Relaxed surfaces of CuMn2S3 (Ibam)

Miller indices refer to the conventional cell with roughly a = 6.7 Å, b = 10.2 Å, c = 7.0 Å. A slab's termination, or an adsorbate's site, needn't be the most stable one. Unless it was free, the lattice is the bulk crystal's, which may come from another functional.

A (130) slab (8 Cu, 16 Mn and 24 S atoms, net moment 0.5 μB), relaxed in r2SCAN with the first 22 atoms held:
48
Lattice="6.9884 0 0 -3.4942 11.7442 0 0 0 26.8577" pbc="T T F"
S 1.746 3.226 11.012
S 5.242 3.226 11.012
S 0 6.771 10.992
S 3.494 11.425 11.032
S 3.494 7.35 11.281
Mn 0 1.856 11.892
Mn 3.494 9.439 12.387
Cu -1.743 6.452 12.508
Cu 1.743 6.452 12.508
Mn 3.494 3.465 12.628
Mn 0 11.048 13.124
S 3.494 5.554 13.734
S 3.494 1.479 13.984
S 0 6.133 14.024
S -1.746 9.678 14.004
S 1.746 9.678 14.004
S 0 2.058 14.273
Mn 0 8.308 14.884
Mn 0 4.147 15.379
Cu 1.752 1.16 15.5
Cu 5.237 1.16 15.5
Mn 3.494 9.917 15.62
S 0 0.643 8.085
S 3.494 5.114 8.243
S -1.804 8.628 8.171
S 1.804 8.628 8.171
S 3.494 1.022 8.323
Mn 3.494 10.154 8.3
Mn 3.494 7.22 8.86
Mn 3.494 3.1 9.31
Cu 1.763 0.21 9.562
Cu 5.226 0.21 9.562
Mn 0 8.823 9.662
Mn 0 4.608 10.347
S 0 10.942 10.777
Mn 0 10.905 15.932
Mn 3.494 6.02 16.124
Mn 3.494 3.073 16.202
S 0 0.211 16.676
S 1.784 4.512 16.909
S 5.205 4.512 16.909
S 0 8.961 17.13
S 3.494 1.024 17.23
S 3.494 8.079 17.249
Mn 0 5.206 18.247
Cu -1.544 7.736 18.268
Cu 1.544 7.736 18.268
S 0 6.961 19.666
